Relaxed structures from a DFT study of CH2NC adsorbed on Co(0001)

They can include metastable forms and reference structures, such as a clean host or a free molecule. Learned potentials proposed many of the starting structures, and made any amorphous part.

A slab (C2Co64H2N, net moment 102.5 μB), relaxed in rev-vdW-DF2 with the first 32 atoms held:
69
Lattice="9.913 0 0 -4.9565 8.5849 0 0 0 22.5" pbc="T T F"
Co 0 1.431 6
Co 2.478 1.431 6
Co 4.957 1.431 6
Co 7.435 1.431 6
Co -1.239 3.577 6
Co 1.239 3.577 6
Co 3.717 3.577 6
Co 6.196 3.577 6
Co -2.478 5.723 6
Co 0 5.723 6
Co 2.478 5.723 6
Co 4.957 5.723 6
Co -3.717 7.87 6
Co -1.239 7.87 6
Co 1.239 7.87 6
Co 3.717 7.87 6
Co 1.239 0.715 8.001
Co 3.717 0.715 8.001
Co 6.196 0.715 8.001
Co 8.674 0.715 8.001
Co 0 2.862 8.001
Co 2.478 2.862 8.001
Co 4.957 2.862 8.001
Co 7.435 2.862 8.001
Co -1.239 5.008 8.001
Co 1.239 5.008 8.001
Co 3.717 5.008 8.001
Co 6.196 5.008 8.001
Co -2.478 7.154 8.001
Co 0 7.154 8.001
Co 2.478 7.154 8.001
Co 4.957 7.154 8.001
Co 0.002 1.426 10.03
Co 4.945 1.415 10.045
Co 7.436 1.43 10.031
Co -1.229 3.577 10.032
Co 1.245 3.574 10.028
Co 3.715 3.576 10.039
Co 6.213 3.591 10.009
Co -2.468 5.725 10.04
Co 0.009 5.722 10.038
Co 4.958 5.71 10.042
Co -3.712 7.856 10.03
Co -1.23 7.881 10.042
Co 1.248 7.859 10.036
Co 3.723 7.862 10.037
Co 2.493 1.419 10.054
Co 2.496 5.71 10.055
Co 1.206 0.685 11.956
Co 6.205 0.71 11.965
Co 8.668 0.706 11.975
Co 2.408 2.825 12.007
Co -0.015 2.854 11.964
Co 5.05 2.868 11.957
Co 7.449 2.858 11.968
Co -1.23 5.009 11.978
Co 1.223 5.023 11.975
Co 6.229 5.02 11.981
Co 2.488 7.142 11.981
Co 4.953 7.136 11.974
Co -2.472 7.162 11.976
Co 0.006 7.165 11.982
Co 3.716 0.696 12.126
Co 3.722 5.014 12.093
C 3.799 3.553 13.242
N 3.153 2.61 13.858
C 3.598 1.271 14.082
H 4.598 1.21 14.534
H 2.847 0.685 14.623

A slab (C2Co64H2N, net moment 102.8 μB), relaxed in rev-vdW-DF2 with the first 32 atoms held:
69
Lattice="9.913 0 0 -4.9565 8.5849 0 0 0 22.5" pbc="T T F"
Co 0 1.431 6
Co 2.478 1.431 6
Co 4.957 1.431 6
Co 7.435 1.431 6
Co -1.239 3.577 6
Co 1.239 3.577 6
Co 3.717 3.577 6
Co 6.196 3.577 6
Co -2.478 5.723 6
Co 0 5.723 6
Co 2.478 5.723 6
Co 4.957 5.723 6
Co -3.717 7.87 6
Co -1.239 7.87 6
Co 1.239 7.87 6
Co 3.717 7.87 6
Co 1.239 0.715 8.001
Co 3.717 0.715 8.001
Co 6.196 0.715 8.001
Co 8.674 0.715 8.001
Co 0 2.862 8.001
Co 2.478 2.862 8.001
Co 4.957 2.862 8.001
Co 7.435 2.862 8.001
Co -1.239 5.008 8.001
Co 1.239 5.008 8.001
Co 3.717 5.008 8.001
Co 6.196 5.008 8.001
Co -2.478 7.154 8.001
Co 0 7.154 8.001
Co 2.478 7.154 8.001
Co 4.957 7.154 8.001
Co 2.483 1.431 10.034
Co 4.961 1.427 10.035
Co 7.438 1.423 10.034
Co 1.237 3.567 10.05
Co 3.721 3.578 10.035
Co 6.202 3.572 10.035
Co -2.473 5.719 10.036
Co 0.01 5.713 10.036
Co 2.487 5.711 10.035
Co 4.964 5.719 10.043
Co -3.712 7.863 10.034
Co -1.232 7.864 10.035
Co 1.245 7.861 10.035
Co 3.723 7.864 10.034
Co 0.005 1.437 10.053
Co -1.224 3.566 10.055
Co 1.25 0.679 11.966
Co 3.721 0.713 11.976
Co 6.193 0.707 11.976
Co 8.659 0.69 11.969
Co 2.541 2.833 12.029
Co 4.96 2.856 11.976
Co 7.411 2.852 11.971
Co -1.261 5.026 11.966
Co 3.745 5.018 11.985
Co 6.199 5.001 11.981
Co 1.252 5.063 12.033
Co 0.005 7.147 11.976
Co 2.48 7.149 11.975
Co -2.471 7.153 11.979
Co 4.957 7.152 11.979
Co -0.062 2.817 12.088
C 1.329 3.622 13.202
N 0.409 3.078 14
C 0.166 2.923 15.252
H -0.737 2.39 15.551
H 0.857 3.319 16.002

A slab (C2Co64H2N, net moment 102.9 μB), relaxed in rev-vdW-DF2 with the first 32 atoms held:
69
Lattice="9.913 0 0 -4.9565 8.5849 0 0 0 22.5" pbc="T T F"
Co 0 1.431 6
Co 2.478 1.431 6
Co 4.957 1.431 6
Co 7.435 1.431 6
Co -1.239 3.577 6
Co 1.239 3.577 6
Co 3.717 3.577 6
Co 6.196 3.577 6
Co -2.478 5.723 6
Co 0 5.723 6
Co 2.478 5.723 6
Co 4.957 5.723 6
Co -3.717 7.87 6
Co -1.239 7.87 6
Co 1.239 7.87 6
Co 3.717 7.87 6
Co 1.239 0.715 8.001
Co 3.717 0.715 8.001
Co 6.196 0.715 8.001
Co 8.674 0.715 8.001
Co 0 2.862 8.001
Co 2.478 2.862 8.001
Co 4.957 2.862 8.001
Co 7.435 2.862 8.001
Co -1.239 5.008 8.001
Co 1.239 5.008 8.001
Co 3.717 5.008 8.001
Co 6.196 5.008 8.001
Co -2.478 7.154 8.001
Co 0 7.154 8.001
Co 2.478 7.154 8.001
Co 4.957 7.154 8.001
Co 0.001 1.43 10.042
Co 2.484 1.433 10.041
Co 4.962 1.436 10.044
Co 7.438 1.426 10.034
Co -1.234 3.57 10.043
Co 3.722 3.568 10.044
Co 6.199 3.577 10.034
Co -2.468 5.721 10.038
Co 0.012 5.718 10.04
Co 4.976 5.713 10.015
Co -3.71 7.865 10.029
Co -1.23 7.866 10.036
Co 1.247 7.866 10.035
Co 3.723 7.859 10.033
Co 1.238 3.572 10.051
Co 2.482 5.708 10.055
Co 1.225 0.675 11.961
Co 3.726 0.692 11.969
Co 6.199 0.715 11.976
Co 8.668 0.707 11.972
Co 2.411 2.814 12.04
Co -0.026 2.852 12.008
Co 7.432 2.855 11.971
Co -1.252 5.01 11.968
Co 1.216 5.019 12.022
Co 6.223 5.016 11.981
Co 3.762 5.059 12.008
Co 2.485 7.148 11.973
Co 4.958 7.148 11.967
Co -2.473 7.154 11.974
Co 0.011 7.155 11.975
Co 4.998 2.85 12.06
C 3.77 3.625 13.235
C 1.503 3.69 13.761
H 1.462 4.817 13.9
N 2.797 3.147 13.991
H 0.721 3.199 14.355

A slab (C2Co64H2N, net moment 102.9 μB), relaxed in rev-vdW-DF2 with the first 32 atoms held:
69
Lattice="9.913 0 0 -4.9565 8.5849 0 0 0 22.5" pbc="T T F"
Co 0 1.431 6
Co 2.478 1.431 6
Co 4.957 1.431 6
Co 7.435 1.431 6
Co -1.239 3.577 6
Co 1.239 3.577 6
Co 3.717 3.577 6
Co 6.196 3.577 6
Co -2.478 5.723 6
Co 0 5.723 6
Co 2.478 5.723 6
Co 4.957 5.723 6
Co -3.717 7.87 6
Co -1.239 7.87 6
Co 1.239 7.87 6
Co 3.717 7.87 6
Co 1.239 0.715 8.001
Co 3.717 0.715 8.001
Co 6.196 0.715 8.001
Co 8.674 0.715 8.001
Co 0 2.862 8.001
Co 2.478 2.862 8.001
Co 4.957 2.862 8.001
Co 7.435 2.862 8.001
Co -1.239 5.008 8.001
Co 1.239 5.008 8.001
Co 3.717 5.008 8.001
Co 6.196 5.008 8.001
Co -2.478 7.154 8.001
Co 0 7.154 8.001
Co 2.478 7.154 8.001
Co 4.957 7.154 8.001
Co 0.008 1.426 10.029
Co 2.488 1.427 10.036
Co 4.964 1.427 10.035
Co 7.44 1.42 10.033
Co -1.238 3.576 10.042
Co 1.245 3.579 10.04
Co 3.723 3.582 10.044
Co 6.199 3.572 10.034
Co -2.473 5.716 10.043
Co 2.483 5.714 10.044
Co 4.96 5.723 10.034
Co -3.708 7.867 10.038
Co -1.227 7.864 10.04
Co 3.737 7.859 10.015
Co -0.001 5.718 10.051
Co 1.243 7.854 10.055
Co 1.244 0.715 11.974
Co 3.729 0.716 11.975
Co 6.203 0.709 11.973
Co 8.675 0.709 11.967
Co -0.014 2.821 11.961
Co 2.487 2.838 11.969
Co 4.96 2.861 11.976
Co 7.43 2.853 11.972
Co -1.265 4.998 12.008
Co 1.171 4.959 12.04
Co 6.192 5.001 11.971
Co -2.491 7.156 11.968
Co -0.023 7.165 12.022
Co 2.523 7.205 12.008
Co 4.984 7.162 11.981
Co 3.758 4.996 12.06
C 2.53 5.77 13.234
C 0.263 5.835 13.76
H 0.222 6.962 13.899
N 1.557 5.292 13.991
H -0.519 5.344 14.355

A slab (C2Co64H2N, net moment 102.5 μB), relaxed in rev-vdW-DF2 with the first 32 atoms held:
69
Lattice="9.913 0 0 -4.9565 8.5849 0 0 0 22.5" pbc="T T F"
Co 0 1.431 6
Co 2.478 1.431 6
Co 4.957 1.431 6
Co 7.435 1.431 6
Co -1.239 3.577 6
Co 1.239 3.577 6
Co 3.717 3.577 6
Co 6.196 3.577 6
Co -2.478 5.723 6
Co 0 5.723 6
Co 2.478 5.723 6
Co 4.957 5.723 6
Co -3.717 7.87 6
Co -1.239 7.87 6
Co 1.239 7.87 6
Co 3.717 7.87 6
Co 1.239 0.715 8.001
Co 3.717 0.715 8.001
Co 6.196 0.715 8.001
Co 8.674 0.715 8.001
Co 0 2.862 8.001
Co 2.478 2.862 8.001
Co 4.957 2.862 8.001
Co 7.435 2.862 8.001
Co -1.239 5.008 8.001
Co 1.239 5.008 8.001
Co 3.717 5.008 8.001
Co 6.196 5.008 8.001
Co -2.478 7.154 8.001
Co 0 7.154 8.001
Co 2.478 7.154 8.001
Co 4.957 7.154 8.001
Co 0.006 1.423 10.026
Co 2.486 1.426 10.036
Co 4.959 1.427 10.037
Co 7.436 1.428 10.03
Co -1.232 3.572 10.03
Co 1.249 3.572 10.031
Co 3.727 3.58 10.04
Co 6.198 3.569 10.01
Co -2.466 5.726 10.036
Co 0.01 5.724 10.027
Co 2.491 5.722 10.044
Co -1.235 7.869 10.025
Co 1.245 7.866 10.047
Co 3.718 7.863 10.032
Co 4.966 5.716 10.066
Co -3.709 7.857 10.058
Co 1.249 0.729 11.973
Co 3.714 0.707 11.975
Co 6.188 0.722 11.976
Co 8.661 0.755 11.956
Co 0.011 2.855 11.966
Co 2.485 2.859 11.969
Co 4.971 2.873 11.965
Co 7.439 2.864 11.971
Co -1.205 4.99 11.974
Co 1.226 4.994 11.961
Co 3.694 4.997 12.024
Co 6.268 4.977 12.014
Co -0.005 7.149 11.974
Co 2.455 7.158 12.003
Co 4.882 7.205 12.035
Co -2.445 7.128 12.073
C -3.677 6.392 13.27
C 3.955 6.316 13.744
H 3.934 5.187 13.889
N 5.244 6.873 13.989
H 3.166 6.79 14.343
